Relaxed surfaces of LaAlGe (I41md)

Miller indices refer to the conventional cell with roughly a = 4.3 Å, c = 14.8 Å. A slab's termination, or an adsorbate's site, needn't be the most stable one. Unless it was free, the lattice is the bulk crystal's, which may come from another functional.

A (112) slab (10 Al, 10 Ge and 10 La atoms), relaxed in r2SCAN+rVV10 with the first 6 atoms held:
30
Lattice="6.1637 0 0 0 7.9868 0 0 0 27.9617" pbc="T T F"
Al 0 3.281 13.506
Al 4.623 7.274 13.506
La 1.541 0.42 13.98
La 3.082 4.414 13.98
Ge 4.623 1.556 14.455
Ge 0 5.55 14.455
Al 4.385 1.571 7.816
Al 0.238 5.564 7.816
La 1.509 2.773 8.324
La 3.114 6.766 8.324
Ge 4.639 3.932 8.714
Ge 6.148 7.925 8.714
Al 1.517 0.467 10.644
Al 3.106 4.461 10.644
La 4.626 1.609 11.148
La 6.16 5.602 11.148
Ge 1.537 2.75 11.586
Ge 3.086 6.744 11.586
Al 3.085 2.085 16.389
Al 1.538 6.078 16.389
La 0 3.215 16.805
La 4.622 7.208 16.805
Ge 1.512 0.374 17.344
Ge 3.111 4.368 17.344
Al 6.065 0.917 19.242
Al 4.721 4.911 19.242
La 3.059 2.028 19.668
La 1.564 6.021 19.668
Ge 0.182 3.225 20.09
Ge 4.441 7.218 20.09

A (105) slab (10 Al, 10 Ge and 10 La atoms), relaxed in r2SCAN+rVV10 with the first 8 atoms held:
30
Lattice="4.3584 0 0 -2.1792 13.1535 0 0 0 26.4206" pbc="T T F"
Al 2.179 1.89 11.276
Ge 2.179 10.747 12.703
La 0 8.252 12.904
Al 2.179 5.759 13.107
Ge 2.179 3.267 13.313
La 0 0.772 13.514
Al 0 11.433 13.718
Ge 2.179 7.136 15.144
Ge -0.001 4.711 7.809
La 2.18 2.373 8.012
Al 2.177 12.905 7.988
Ge 2.179 10.38 8.404
La 0 8.095 8.613
Al 2.179 5.485 8.773
Ge 0 1.176 10.172
La 0 11.844 10.409
Al 2.179 9.393 10.653
Ge 2.179 6.89 10.834
La 0 4.373 11.067
La 0 4.627 15.316
Al 2.179 2.162 15.591
Ge 0 12.789 15.816
La 2.18 10.33 15.998
Al 0 7.819 16.199
Ge 2.18 3.536 17.717
La 0 1.089 17.768
Ge 0 9.248 18.181
Al 0.001 11.767 18.259
La 2.18 6.965 18.442
Al 0.001 4.654 18.607

A (101) slab (8 Al, 8 Ge and 8 La atoms), relaxed in r2SCAN+rVV10 with the first 10 atoms held:
24
Lattice="4.3584 0 0 -2.1792 7.6838 0 0 0 31.313" pbc="T T F"
Al 0 4.646 12.696
Ge 0 7.005 13.393
Al 0 0.495 13.741
Ge 0 2.854 14.438
La 2.179 5.206 15.134
La 2.179 1.055 16.179
Al 0 3.41 16.875
Ge 0 5.768 17.573
Al 2.179 6.943 17.92
Ge 0 1.617 18.618
La 2.179 3.517 8.001
Al -0.001 5.89 8.249
Ge 2.179 0.567 9.148
Al 0 1.696 9.626
Ge 0 4.114 10.226
La 2.179 6.414 10.931
La 2.179 2.299 12.025
La 2.179 3.966 19.327
La 0 7.521 20.376
Al -0.001 2.18 21.044
Ge 0 4.489 22.026
Al 2.179 5.8 22.041
Ge 0.001 0.46 22.858
La 2.179 2.531 23.329

A (103) slab (20 Al, 20 Ge and 20 La atoms), relaxed in r2SCAN+rVV10 with the first 24 atoms held:
60
Lattice="8.7168 0 0 -2.1792 9.8505 0 0 0 31.1259" pbc="T T F"
Ge 0 3.535 12.712
Ge 4.358 3.535 12.712
La 0 6.817 12.71
La 4.358 6.817 12.71
La 2.179 1.168 13.525
La 6.538 1.168 13.525
Al 2.179 4.452 13.525
Al 6.538 4.452 13.525
Al 2.179 8.654 14.34
Al 6.538 8.654 14.34
Ge 2.179 6.291 15.157
Ge 6.538 6.291 15.157
Ge 0 0.643 15.972
Ge 4.358 0.643 15.972
La 0 3.924 15.971
La 4.358 3.924 15.971
Al 2.179 1.559 16.785
Al 6.538 1.559 16.785
La 0 8.126 16.786
La 4.358 8.126 16.786
Al 2.179 5.761 17.6
Al 6.538 5.761 17.6
Ge 2.179 3.399 18.418
Ge 6.538 3.399 18.418
Al -0.798 4.443 7.848
Al 5.154 4.445 7.851
Ge 0.007 2.165 8.604
Ge 4.346 2.17 8.617
Ge -0.029 6.374 9.361
Ge 4.387 6.374 9.375
La 0.006 9.842 9.366
La 4.355 9.831 9.387
Al 2.175 7.42 9.964
La 2.182 4.06 10.121
Al 6.541 7.339 10.138
La 6.536 4.023 10.549
Al 0.029 1.722 11.042
Al 4.338 1.712 11.049
Ge 2.178 9.137 11.823
Ge 6.541 9.177 11.835
La 0.001 1.034 19.238
La 4.358 1.033 19.238
Ge 2.18 7.592 19.269
Ge 6.538 7.591 19.271
La -0.001 5.199 20.05
La 4.359 5.201 20.049
Al 0 8.537 20.096
Al 4.358 8.538 20.096
Al 2.18 2.866 20.857
Al 6.538 2.868 20.858
Ge 2.18 0.517 21.828
Ge 6.538 0.517 21.828
La 2.18 8.014 22.435
La 6.537 8.015 22.434
Ge 2.18 4.665 22.632
Ge 6.538 4.665 22.633
La 0.001 2.399 23.087
La 4.358 2.4 23.088
Al 0 5.883 23.307
Al 4.359 5.882 23.309

A (213) slab (12 Al, 12 Ge and 12 La atoms), relaxed in r2SCAN+rVV10 with the first 16 atoms held:
36
Lattice="7.9868 0 0 1.1892 9.6729 0 0 0 26.0586" pbc="T T F"
Ge 3.935 0.498 10.992
La 6.792 2.111 10.991
La 2.799 3.584 11.444
Al 5.659 5.196 11.443
Al 1.666 6.669 11.896
Ge 7.928 4.917 12.351
Ge 3.935 6.39 12.803
La 6.792 8.002 12.802
Al 4.47 1.414 13.255
La 2.799 9.475 13.255
Al 0.476 2.887 13.708
Ge 6.739 1.135 14.162
Ge 2.745 2.608 14.615
La 5.603 4.221 14.614
La 1.61 5.694 15.067
Al 4.47 7.306 15.067
Al 6.843 2.368 7.764
La 3.933 1.616 7.947
Al 2.781 4.808 8.403
Ge 1.138 2.888 8.769
Ge 5.161 4.212 9.122
La 7.93 5.844 9.201
Al 6.904 9.097 9.316
La 4.038 7.395 9.69
Al 1.646 0.766 10.023
Ge 1.12 8.666 10.49
Al 8.52 8.715 15.533
Ge 6.688 7.098 16.176
La 4.419 0.486 16.38
Ge 2.837 8.609 16.506
La 0.403 1.92 16.859
Al 3.286 3.534 16.888
Al 7.325 4.918 17.288
Ge 5.603 3.169 17.697
La 4.189 6.239 18.094
Ge 1.609 4.716 18.233

A (314) slab (16 Al, 16 Ge and 16 La atoms), relaxed in r2SCAN+rVV10 with the first 20 atoms held:
48
Lattice="7.9868 0 0 2.3784 13.5758 0 0 0 26.6125" pbc="T T F"
Al 2.855 9.994 11.262
Ge 9.117 8.197 11.479
La 2.799 3.008 11.693
Al 5.659 4.606 11.908
Ge 5.124 9.597 12.124
La 7.981 11.195 12.338
Al 1.666 6.005 12.553
Ge 7.928 4.208 12.769
La 3.988 12.594 12.984
Al 4.47 0.616 13.199
Ge 3.935 5.607 13.415
La 6.792 7.206 13.629
Al 0.476 2.015 13.844
Ge 6.739 0.219 14.06
La 2.799 8.605 14.274
Al 5.659 10.203 14.489
Ge 2.745 1.618 14.706
La 5.603 3.216 14.92
Al 9.653 11.602 15.135
Ge 7.928 9.805 15.351
La 3.922 1.497 7.975
Al 6.832 2.185 7.955
Al 2.783 4.6 8.825
Al 8.213 12.869 8.929
Ge 1.12 2.657 8.963
La 5.251 11.097 9.271
Ge 5.16 3.927 9.482
La 7.938 5.529 9.777
Al 1.637 0.441 10.015
Ge 2.356 12.166 10.125
Al 6.843 8.583 10.428
La 4.012 6.992 10.457
Ge 6.362 13.556 10.79
La 6.783 1.613 11.143
La 1.618 4.611 15.561
Al 4.456 6.176 15.788
Ge 4.004 11.317 16.062
La 6.794 12.863 16.176
Al 8.552 7.575 16.395
La 0.398 0.642 16.832
Ge 6.693 5.914 16.876
Al 3.281 2.214 17.09
La 5.399 8.822 17.313
Ge 2.831 7.215 17.357
Al 7.329 3.571 17.659
Ge 5.607 1.781 17.847
Ge 1.607 3.217 18.574
La 4.191 4.741 18.638

A (217) slab (16 Al, 16 Ge and 16 La atoms), relaxed in r2SCAN+rVV10 with the first 20 atoms held:
48
Lattice="9.7457 0 0 0.9746 10.0415 0 0 0 26.2499" pbc="T T F"
Ge 6.822 5.06 10.921
Al 8.771 3.499 11.038
La 5.847 1.936 11.157
Ge 2.924 0.37 11.279
Al 8.771 9.513 12.111
La 5.847 7.95 12.23
Ge 2.924 6.384 12.351
Al 4.873 4.823 12.468
La 1.949 3.26 12.588
Ge 8.771 1.694 12.709
Al 3.898 0.796 13.541
La 1.949 9.274 13.66
Ge 8.771 7.708 13.782
Al 0.975 6.147 13.899
La 7.797 4.584 14.018
Ge 4.873 3.019 14.139
Al 9.746 2.12 14.971
La 6.822 0.557 15.091
Ge 4.873 9.033 15.212
Al 6.822 7.472 15.329
Al 10.167 5.984 7.832
La 7.695 3.915 7.97
Ge 4.901 2.455 8.116
Al 6.9 0.953 8.23
Ge 2.076 7.834 8.356
La 4.896 9.329 8.395
Al 6.902 6.817 9.041
Ge 0.882 3.776 9.344
La 3.863 5.314 9.323
Al 2.891 2.204 9.54
La 9.717 0.556 9.648
Ge 7.729 9.087 9.875
Al 2.89 8.169 10.669
La 9.746 6.642 10.878
La 3.899 5.903 15.387
Ge 1.02 4.347 15.63
La 2.94 1.828 16.55
Al 5.648 3.528 16.643
Ge 9.737 0.353 16.726
Al 2.862 8.703 16.754
La 9.781 7.155 16.887
Ge 6.956 5.66 17.035
La 8.702 3.171 17.825
Ge 5.847 1.445 18.007
Al 2.262 4.565 17.982
La 5.818 8.409 18.242
Al 8.659 9.838 18.173
Ge 3.074 6.885 18.352

A (301) slab (16 Al, 16 Ge and 16 La atoms), relaxed in r2SCAN+rVV10 with the first 18 atoms held:
48
Lattice="4.3584 0 0 -2.1792 22.212 0 0 0 26.8449" pbc="T T F"
Al 0 16.89 11.314
Ge 0 19.337 11.555
La 2.179 21.779 11.796
La 2.179 3.233 12.157
Al 0 5.677 12.398
Ge 0 8.124 12.64
Al 2.179 9.343 12.76
Ge 2.179 11.791 13.001
La 0 14.232 13.242
La 2.179 17.898 13.603
Al 0 20.342 13.844
Ge 2.179 0.578 14.085
Al 0 1.797 14.206
Ge 0 4.244 14.447
La 2.179 6.686 14.688
La 0 10.352 15.049
Al 2.179 12.796 15.29
Ge 2.179 15.243 15.531
Al 0 6.089 7.8
La 2.179 3.692 7.989
Ge 0 8.53 8.44
Al 2.179 9.799 8.438
Ge 2.179 12.314 8.66
La 0 14.465 8.974
Al 0 20.739 9.252
La 2.179 18.384 9.408
Ge 2.179 1.008 9.686
Al 0 2.202 9.924
Ge 0 4.688 10.061
La 2.179 7.113 10.314
La 0 10.799 10.694
Al 2.179 13.205 10.965
Ge 2.179 15.667 11.101
Al 0 16.475 15.769
Ge 0 18.952 15.96
La 2.179 21.364 16.181
La 2.179 2.831 16.505
Al 0 5.261 16.721
Al 2.179 9.014 17.019
Ge 0 7.713 17.252
Ge 2.179 11.478 17.392
La 0 13.646 17.455
La 2.179 17.567 17.856
Ge 2.179 0.175 18.293
Al 0 19.88 18.471
Al 0 1.405 18.56
Ge 0 3.899 18.796
La 2.179 6.025 18.911

A (104) slab (16 Al, 16 Ge and 16 La atoms), relaxed in r2SCAN+rVV10 with the first 20 atoms held:
48
Lattice="4.3584 0 0 0 22.8276 0 0 0 26.4231" pbc="T T F"
La 0 2.138 11.1
La 2.179 19.259 11.1
Al 0 16.802 11.569
Al 2.179 22.509 11.569
Ge 2.179 8.64 12.04
Ge 0 14.347 12.04
La 0 6.181 12.507
La 2.179 11.888 12.507
Al 2.179 3.724 12.976
Al 0 9.431 12.976
Ge 2.179 1.269 13.447
Ge 0 18.389 13.447
La 2.179 15.93 13.914
La 0 21.637 13.914
Al 0 13.473 14.383
Al 2.179 19.18 14.383
Ge 2.179 5.311 14.854
Ge 0 11.018 14.854
La 0 2.852 15.321
La 2.179 8.559 15.321
Ge 0 2.117 7.807
Ge 2.179 7.698 7.836
La 0 5.525 8.221
La 2.179 22.615 8.279
Al 0 20.016 8.537
Al 2.179 2.926 8.762
Ge 2.179 11.966 9.228
Ge 0 17.572 9.239
La 0 9.531 9.449
La 2.179 15.31 9.674
Al 2.179 7.059 10.147
Al 0 12.766 10.103
Ge 2.179 4.589 10.625
Ge 0 21.677 10.556
Al 2.179 0.435 15.826
Al 0 6.102 15.826
Ge 2.179 20.782 16.3
Ge 0 15 16.413
La 2.179 12.598 16.681
La 0 18.404 16.725
Al 2.179 16.172 17.162
Al 0 10.232 17.408
Ge 0 7.734 17.634
Ge 2.179 2.028 17.788
La 2.179 5.494 18.142
La 0 22.41 18.132
Al 0 3.203 18.592
Al 2.179 20.116 18.764

A (104) slab (16 Al, 16 Ge and 16 La atoms), relaxed in r2SCAN+rVV10 with the first 18 atoms held:
48
Lattice="4.3584 0 0 0 22.8276 0 0 0 26.8945" pbc="T T F"
La 0 12.838 11.572
La 2.179 18.545 11.572
Al 2.179 10.381 12.04
Al 0 16.088 12.04
Ge 0 2.219 12.512
Ge 2.179 7.926 12.512
La 0 5.467 12.978
La 2.179 22.588 12.978
Al 2.179 3.01 13.447
Al 0 20.13 13.447
Ge 2.179 11.969 13.919
Ge 0 17.675 13.919
La 0 9.51 14.385
La 2.179 15.216 14.385
Al 2.179 7.052 14.854
Al 0 12.759 14.854
Ge 2.179 4.597 15.325
Ge 0 21.718 15.325
Al 0 3.847 7.73
Ge 0 1.393 8.281
Ge 2.179 18.531 8.298
La 2.179 21.965 8.739
La 0 16.224 8.758
Al 2.179 13.616 9.009
Al 0 19.406 9.166
Ge 0 5.589 9.619
Ge 2.179 11.174 9.715
La 2.179 3.074 10.146
La 0 8.922 10.138
Al 0 0.65 10.626
Al 2.179 6.33 10.581
Ge 2.179 15.261 11.038
Ge 0 21.009 11.078
La 0 2.162 15.824
La 2.179 19.24 15.759
Al 0 16.833 16.255
Al 2.179 22.512 16.295
Ge 2.179 8.616 16.838
Ge 0 14.353 16.859
La 0 6.196 17.141
La 2.179 11.951 17.133
Al 0 9.732 17.682
Al 2.179 3.82 17.895
Ge 2.179 1.309 18.115
Ge 0 18.386 18.275
La 2.179 16.081 18.384
La 0 21.905 18.61
Al 2.179 19.607 19.036

A (215) slab (14 Al, 14 Ge and 14 La atoms), relaxed in r2SCAN+rVV10 with the first 15 atoms held:
42
Lattice="9.7457 0 0 -4.8729 8.8338 0 0 0 26.8851" pbc="T T F"
Ge -1.949 7.964 12.022
La 5.847 0.695 12.156
Al -0.975 2.257 12.291
Ge 6.822 3.816 12.428
La 0 5.381 12.562
Al 2.924 6.943 12.697
Ge 8.771 0.206 13.647
La 1.949 1.77 13.781
Al 4.873 3.332 13.917
Ge 2.924 4.892 14.054
La 5.847 6.456 14.188
Al -0.975 8.018 14.323
Ge 4.873 1.281 15.273
La 7.797 2.845 15.407
Al 0.975 4.407 15.542
Al 4.198 4.033 8.166
Ge 5.922 5.867 8.728
La -0.93 7.292 9.002
Al 6.97 0.259 9.088
Ge 4.865 1.679 9.146
Al 1.22 4.731 9.055
La 7.733 3.3 9.296
Ge 1.858 6.899 10.407
La 4.846 8.406 10.454
Al 2.887 1.19 10.587
Ge 0.938 2.771 10.734
La 3.871 4.331 11.098
Al -2.952 5.847 11.054
Ge -1.011 5.962 15.706
La 1.956 7.577 15.783
Al 0.03 0.271 15.954
Ge 1.015 2.35 17.018
La 3.859 3.922 17.045
Al -2.994 5.448 17.221
La -1.908 8.61 17.401
Ge 4.879 7.116 17.462
Al 5.82 1.369 17.644
Ge 7.003 3.394 18.549
La -0.02 5.015 18.53
Al 2.803 6.363 18.758
Ge 0.921 8.006 18.809
La 8.618 0.852 18.872

A (219) slab (18 Al, 18 Ge and 18 La atoms), relaxed in r2SCAN+rVV10 with the first 20 atoms held:
54
Lattice="9.7457 0 0 -2.9237 11.4553 0 0 0 26.9237" pbc="T T F"
Al 7.797 0.532 11.581
La 1.949 4.35 11.581
Ge 8.771 2.812 11.897
La 1.949 10.451 11.895
Ge -0.975 8.913 12.21
Al 0.975 7.379 12.521
Al 3.898 2.024 12.835
La 7.797 5.842 12.835
La 0.975 0.488 13.149
Ge 4.873 4.304 13.151
Ge 4.873 10.405 13.464
Al 6.822 8.871 13.775
Al 0 3.517 14.089
La 3.898 7.335 14.089
La 6.822 1.98 14.402
Ge 0.975 5.797 14.405
Ge 3.898 0.442 14.718
Al 2.924 10.364 15.029
Al 5.847 5.009 15.342
La 0 8.827 15.343
Al 6.197 7.962 7.884
Ge -1.965 9.857 8.132
La 3.738 5.935 8.158
Ge 0.987 4.492 8.481
Al 3.244 9.014 8.728
Al 2.985 3.01 8.782
La -0.01 1.264 9.021
La -0.088 7.466 9.271
Ge 3.923 11.379 9.4
Ge 6.728 5.925 9.542
Al -0.999 4.411 9.951
La 5.796 2.793 10.267
Al -0.988 10.477 10.275
Ge 2.889 1.328 10.652
La 5.846 8.982 10.795
Ge 2.917 7.471 10.88
Al 4.881 5.896 11.248
La 2.922 3.492 15.604
Ge 6.879 7.305 15.731
Ge -0.066 1.912 15.986
Al 1.917 0.361 16.268
La 5.856 10.257 16.576
La -0.972 4.898 16.935
Al 1.705 6.637 16.868
Ge 3.043 8.772 16.957
Ge 5.91 3.438 17.303
Al 7.72 1.647 17.65
La 4.779 0.198 17.834
La 4.815 6.405 18.025
Al -1.589 7.806 18.044
Ge -1.064 10.295 18.205
Ge 1.994 4.718 18.433
Al 3.856 3.105 18.742
La 1.066 1.781 18.944

A (219) slab (18 Al, 18 Ge and 18 La atoms), relaxed in r2SCAN+rVV10 with the first 21 atoms held:
54
Lattice="9.7457 0 0 -2.9237 11.4553 0 0 0 26.6101" pbc="T T F"
La 0.975 0.488 11.265
Ge 4.873 4.304 11.268
Ge 4.873 10.405 11.581
Al 6.822 8.871 11.892
Al 0 3.517 12.206
La 3.898 7.335 12.206
La 6.822 1.98 12.519
Ge 0.975 5.797 12.521
Ge 3.898 0.442 12.835
Al 2.924 10.364 13.146
Al 5.847 5.009 13.459
La 0 8.827 13.46
La 2.924 3.473 13.773
Ge 6.822 7.289 13.775
Ge 0 1.935 14.089
Al 1.949 0.401 14.4
Al 1.949 6.501 14.713
La 5.847 10.32 14.713
La -0.975 4.965 15.027
Ge 2.924 8.782 15.029
Ge 5.847 3.427 15.342
Ge 6.724 5.929 7.849
Al -0.794 5.031 8.388
Al -1.378 10.885 8.356
La 5.986 2.907 8.534
Ge 3.136 1.371 8.671
La 5.875 8.822 8.705
Ge 2.97 7.535 9.081
Al 4.821 5.902 9.376
Al 7.888 0.467 9.494
La 1.965 4.195 9.613
Ge 8.754 2.878 10.008
La 1.952 10.392 9.959
Al 0.801 7.158 10.253
Ge -0.988 9 10.271
Al 3.909 1.982 10.939
La 7.72 5.846 11.089
Al 7.823 1.867 15.701
La 4.904 0.323 15.932
Al -1.913 7.959 15.98
La 4.905 6.494 16.291
Ge -0.921 10.28 16.329
Ge 1.936 4.965 16.688
Al 3.849 3.315 16.927
La 1.014 1.783 17.255
Al 3.833 9.416 17.424
La 0.926 7.878 17.503
Ge 7.901 0.255 17.577
Ge 7.764 6.372 17.925
Al -0.16 4.606 18.176
La 6.767 3.157 18.429
La 6.854 9.409 18.583
Al 0.276 10.79 18.646
Ge 4.045 1.677 18.726

A (100) slab (10 Al, 10 Ge and 10 La atoms), relaxed in r2SCAN+rVV10:
30
Lattice="4.3584 0 0 0 14.7366 0 0 0 24.3568" pbc="T T F"
Al 0 6.123 7.528
Al 2.179 9.855 7.805
Ge 2.179 12.373 7.809
La 2.179 3.757 7.91
Ge 0 8.599 7.935
La 0 14.538 7.911
Ge 2.179 1.216 9.923
Al 0 2.47 9.919
Ge 0 4.949 9.929
La 2.179 7.37 9.954
La 0 11.054 9.981
Al 2.179 13.484 10.017
La 2.179 3.639 12.178
Al 0 6.105 12.178
Ge 0 8.58 12.178
Al 2.179 9.796 12.178
Ge 2.179 12.265 12.178
La 0 14.735 12.178
Al 2.179 13.484 14.34
Ge 2.179 1.216 14.434
Al 0 2.47 14.438
Ge 0 4.949 14.428
La 2.179 7.37 14.403
La 0 11.054 14.376
La 2.179 3.757 16.447
Ge 0 8.599 16.421
La 0 14.538 16.446
Ge 2.179 12.373 16.548
Al 2.179 9.855 16.552
Al 0 6.123 16.829

A (305) slab (16 Al, 16 Ge and 16 La atoms), relaxed in r2SCAN+rVV10 with the first 23 atoms held:
48
Lattice="4.3584 0 0 -2.1792 24.6444 0 0 0 27.2594" pbc="T T F"
Ge 0 22.853 11.514
La 0 13.213 11.621
Al 0 3.575 11.729
Ge 0 18.585 11.839
La 0 8.945 11.947
Al 2.179 23.952 12.055
Ge 0 5.781 12.817
La 2.179 20.785 12.924
Al 2.179 11.148 13.032
Ge 0 1.513 13.142
La 2.179 16.517 13.25
Al 2.179 6.88 13.358
Ge 2.179 13.353 14.12
La 2.179 3.713 14.227
Al 0 18.72 14.335
Ge 2.179 9.085 14.445
La 0 24.09 14.553
Al 0 14.452 14.661
Ge 0 20.926 15.423
La 0 11.286 15.53
Al 0 1.648 15.639
Ge 0 16.658 15.749
La 0 7.018 15.856
Al 0 5.363 7.759
La 0 10.816 8.212
Ge 0 7.729 8.79
Al 2.179 13.125 8.864
Ge 0 3.34 9.276
Al 2.179 8.723 9.547
La 2.179 18.429 9.525
Ge 2.179 15.3 10.154
Al 0 20.697 10.191
La 2.179 5.576 10.316
Ge 2.179 11.042 10.504
La 2.179 1.468 10.582
Al 0 16.337 10.788
Al 2.179 22.071 15.98
La 2.179 18.789 16.612
Al 2.179 9.231 16.907
Ge 0 3.767 16.971
La 2.179 14.608 17.059
Ge 2.179 24.28 17.113
Al 2.179 5.044 17.263
La 2.179 1.592 17.934
Ge 2.179 11.417 18.19
Ge 2.179 7.25 18.414
Al 0 12.807 18.482
La 0 9.254 19.186

A (102) slab (12 Al, 12 Ge and 12 La atoms), relaxed in r2SCAN+rVV10 with the first 14 atoms held:
36
Lattice="4.3584 0 0 0 17.1216 0 0 0 26.8939" pbc="T T F"
La 2.179 0.947 11.571
La 2.179 5.227 11.571
Ge 2.179 10.567 12.198
Ge 2.179 14.848 12.198
Al 0 3.061 12.822
Al 0 15.902 12.822
La 0 8.398 13.447
La 0 12.679 13.447
Ge 0 0.897 14.074
Ge 0 5.177 14.074
Al 2.179 6.232 14.697
Al 2.179 10.512 14.697
La 2.179 3.008 15.323
La 2.179 15.85 15.323
La 2.179 3.08 8.01
Ge 2.179 17.113 8.388
Ge 2.179 12.609 8.528
Al 0 5.352 8.827
Al 0 0.923 9.194
La 0 14.814 9.485
La 0 10.696 9.612
Ge 0 7.438 10.224
Ge 0 3.175 10.313
Al 2.179 12.735 10.924
Al 2.179 8.39 11.003
Ge 2.179 8.345 15.992
Ge 2.179 12.554 16.131
Al 0 0.859 16.549
Al 0 13.784 16.544
La 0 6.215 17.164
La 0 10.382 17.225
Ge 0 15.88 17.885
Ge 0 2.908 18.052
Al 2.179 4.282 18.336
Al 2.179 8.432 18.558
La 2.179 0.66 18.84

A (110) slab (20 Al, 20 Ge and 20 La atoms), relaxed in r2SCAN+rVV10:
60
Lattice="6.1637 0 0 0 14.7366 0 0 0 31.0494" pbc="T T F"
La 1.485 11.09 7.933
Ge 4.783 12.251 7.938
Al 4.347 9.811 7.953
Ge 0.004 8.591 9.308
Al 3.208 13.532 9.346
La 0.059 14.71 9.332
Ge 2.921 1.236 9.41
Al 0.256 6.067 9.383
La 3.124 7.368 9.386
Al 4.62 2.448 10.725
Ge 4.659 4.94 10.82
La 1.562 3.634 10.862
Al 1.526 9.813 10.907
Ge 1.589 12.299 10.878
La 4.639 11.042 10.969
Ge 6.132 1.255 12.4
Al 3.079 6.116 12.402
Ge 3.095 8.582 12.432
Al 0.03 13.522 12.418
La 3.104 14.733 12.448
La 6.16 7.369 12.457
Al 1.556 2.452 13.927
La 4.625 3.672 13.945
Ge 1.531 4.911 13.959
Al 4.607 9.823 14.014
La 1.541 11.039 14.021
Ge 4.645 12.289 13.988
Ge 3.075 1.23 15.516
Al 6.149 6.137 15.519
La 3.07 7.356 15.521
Ge 0.007 8.599 15.534
Al 3.097 13.505 15.531
La 0.012 14.724 15.528
Al 4.638 2.455 17.036
La 1.541 3.671 17.028
Ge 4.6 4.921 17.061
Al 1.526 9.82 17.122
La 4.621 11.041 17.105
Ge 1.551 12.279 17.091
La 3.086 0.001 18.593
Ge 6.15 1.214 18.617
Al 3.052 6.154 18.631
La 6.142 7.365 18.601
Ge 3.114 8.624 18.649
Al 0.003 13.484 18.647
Al 1.556 2.445 20.142
La 4.607 3.674 20.08
Ge 1.493 4.93 20.171
La 1.52 11.002 20.187
Ge 4.587 12.308 20.23
Al 4.626 9.816 20.324
Ge 0.16 8.604 21.64
La 6.122 0 21.663
Ge 3.078 1.223 21.742
Al 6.037 6.164 21.704
La 3.023 7.342 21.718
Al 2.825 13.436 21.667
Al 4.898 2.443 23.097
La 1.597 3.722 23.116
Ge 4.463 4.883 23.111

A (316) slab (18 Al, 18 Ge and 18 La atoms), relaxed in r2SCAN+rVV10 with the first 20 atoms held:
54
Lattice="10.0887 0 0 -2.5571 11.5427 0 0 0 26.4575" pbc="T T F"
La 3.157 2.054 11.426
La 3.762 10.711 11.426
Al 6.363 2.431 12.027
Ge 0.895 4.353 12.028
Al 3.202 5.317 12.027
Ge 7.822 7.239 12.028
La 0.937 7.617 12.628
La -2.224 10.503 12.628
Ge 8.159 1.259 13.23
Al 0.377 2.222 13.229
Ge 4.998 4.145 13.23
Al 0.982 10.879 13.229
La 8.202 4.523 13.83
La 5.04 7.408 13.83
Ge 2.173 1.05 14.432
Al 8.246 7.785 14.431
Ge 2.778 9.707 14.432
Al 5.084 10.671 14.431
La 5.377 1.429 15.032
La 2.216 4.314 15.032
La 1.483 11.51 7.942
Al 4.44 11.043 8.29
Ge 1.841 2.154 8.51
Ge 8.738 5.164 8.493
Al 4.101 3.206 8.554
La 1.731 5.26 8.973
La -1.238 8.2 9.097
Al 2.065 8.714 9.317
Ge 6.553 10.461 9.534
Al 1.293 0.001 9.627
Ge 5.944 1.779 9.595
La 9.106 2.32 10.026
La 6.024 5.123 10.14
Ge 3.701 7.405 10.716
Al -0.928 5.491 10.836
Ge 0.555 10.282 10.799
Al 5.982 8.451 10.876
Al 5.405 4.682 15.656
Al 2.295 7.511 15.685
Ge 6.903 9.535 15.665
Ge -0.086 6.654 15.766
La 9.471 1.234 16.193
La 0.051 9.876 16.243
Al -0.501 4.409 16.829
Ge 4.182 6.474 16.934
Ge 7.196 3.617 17.032
Al 2.387 1.356 17.099
La 7.203 6.883 17.358
La 4.137 9.693 17.374
Al 6.837 1.24 17.93
Ge 4.518 0.386 17.965
Ge 1.38 3.404 18.007
Al 7.488 10.122 18.081
La 4.279 3.61 18.443

A (118) slab (28 Al, 28 Ge and 28 La atoms), relaxed in r2SCAN+rVV10 with the first 30 atoms held:
84
Lattice="12.3275 0 0 3.0819 14.3617 0 0 0 26.7081" pbc="T T F"
Al 3.082 5.792 11.509
Al 9.246 5.792 11.509
La 1.541 0.564 11.773
La 7.705 0.564 11.773
Ge 6.164 9.7 12.039
Ge 12.327 9.7 12.039
Al 4.623 11.651 12.3
Al 10.787 11.651 12.3
La 6.164 6.423 12.563
La 12.327 6.423 12.563
Ge 4.623 1.196 12.83
Ge 10.787 1.196 12.83
Al 6.164 3.147 13.09
Al 12.327 3.147 13.09
La 7.705 12.281 13.354
La 13.868 12.281 13.354
Ge 3.082 7.054 13.62
Ge 9.246 7.054 13.62
Al 7.705 9.005 13.881
Al 13.868 9.005 13.881
La 3.082 3.777 14.145
La 9.246 3.777 14.145
Ge 4.623 12.912 14.411
Ge 10.787 12.912 14.411
Al 3.082 0.502 14.671
Al 9.246 0.502 14.671
La 4.623 9.635 14.935
La 10.787 9.635 14.935
Ge 6.164 4.409 15.201
Ge 12.327 4.409 15.201
La 3.187 14.28 7.967
Ge 13.901 9.048 8.148
Ge 7.719 8.961 8.158
Al 3.204 10.936 8.225
Al 9.66 10.449 8.424
La 7.666 5.92 8.695
La 1.486 6.048 8.689
Ge 9.447 0.643 8.785
Ge 2.97 0.53 8.897
Al 7.575 2.358 8.969
Al 1.475 2.548 9.029
La 6.284 11.706 9.333
La 12.344 11.823 9.332
Ge 4.616 6.357 9.605
Ge 10.806 6.355 9.63
Al 11.964 8.648 9.659
Al 5.99 8.483 9.819
La 4.646 3.248 10.141
La 10.819 3.218 10.178
Ge 3.082 12.317 10.413
Ge 9.275 12.256 10.399
Al 4.78 0.033 10.522
Al 13.866 14.295 10.735
La 2.994 9.065 10.992
La 9.153 9.019 11.132
Ge 1.565 3.815 11.216
Ge 7.725 3.798 11.175
Al 4.653 6.419 15.501
Al 10.803 6.389 15.488
La 6.192 1.099 15.579
La 12.351 1.133 15.601
Ge 7.639 10.254 16.04
Ge 13.809 10.253 16.038
Al 3.036 12.278 16.26
La 1.525 6.993 16.507
La 7.727 7.022 16.556
Al 9.417 11.965 16.603
Ge 3.128 1.844 16.784
Ge 9.33 1.85 16.784
Al 1.374 3.673 17.312
Al 7.537 3.676 17.325
La 6.177 12.994 17.393
La 12.323 13.039 17.432
Ge 10.875 7.581 17.639
Ge 4.601 7.698 17.666
Al 5.978 9.823 17.916
La 4.443 4.472 17.998
La 10.647 4.461 18.014
Al 11.998 9.865 17.95
Ge 9.249 13.674 18.293
Ge 3.062 13.443 18.44
Al 5.221 1.521 18.511
Al 11.42 1.446 18.569
La 3.012 10.337 18.737
